Crystal record: KRb3Mg4Bi4 (I4mm)

KRb3Mg4Bi4 was modelled from RbMgBi (P4/nmm; itself a constructed crystal) by replacing 25% of the Rb by K in an ordered pattern.

Our DFT code relaxed the cell in HSE06, with our DFT code's soft PAW datasets, plane waves to 420 eV, Gaussian smearing of 0.02 eV. A copy was also relaxed with r2SCAN (our DFT code) and the machine-learned potential PET-MAD-S 1.6.

Computing times, on virtual CPUs of a shared AMD EPYC server
Method | k-points | One run
HSE06 (our DFT code) | 4×4×4 | 83 s on 6 CPUs
r2SCAN (our DFT code) | 4×4×4 | 67 s on 1 CPU
SCAN (VASP) | 4×4×4 | not given
PBEsol0 (our DFT code) | 3×3×3 | 80 s on 2 CPUs
PET-MAD-S 1.6 | n/a | under 1 s on 1 CPU
One run is the wall time to compute the 12-atom cell from scratch, at fixed geometry with those k-points, plus any analysis of its bands, orbitals and charges, which differs between methods. Semilocal runs correct the energies, forces and stresses of PBEsol0 (our DFT code) for a coarse k-mesh, and a single run's time leaves them out.

Spin-orbit coupling is left out of the properties listed below, though the crystal holds Bi.

The crystal is tetragonal (I4mm). Its primitive cell in POSCAR format:
KRb3Mg4Bi4
1.0
0 7.0044 0
0 0 -7.0044
-8.6982 -3.5022 3.5022
Mg K Rb Bi
4 1 3 4
Direct
0.0016 0.0016 0.0012
0.4996 0.4996 0.0012
0.0016 0.4996 0.0012
0.4996 0.0016 0.0012
0.9179 0.9179 0.3358
0.4264 0.4264 0.3528
0.5749 0.0749 0.6498
0.0749 0.5749 0.6498
0.152 0.152 0.804
0.6545 0.6545 0.8091
0.3485 0.8485 0.1971
0.8485 0.3485 0.1971

At 0 K, HSE06 finds no imaginary vibration at the zone centre.

Property | Method and value
Band gap (eV) | HSE06 gives 0.88, r2SCAN gives 0.86
Formation energy (eV/atom) | HSE06 gives −0.575, r2SCAN gives −0.620, PET-MAD-S 1.6 gives −0.629
Volume per atom (Å³) | HSE06 gives 35.56, r2SCAN gives 35.47, PET-MAD-S 1.6 gives 35.19
Bulk modulus (GPa) | PET-MAD-S 1.6 gives 20

In HSE06 the gap is nearly direct in this ordered cell. The hybrid PBEsol0 in our DFT code disagrees on the band gap, giving 1.49 eV. PBEsol+D3(BJ) in the program GPAW disagrees on the band gap, giving 0.36 eV.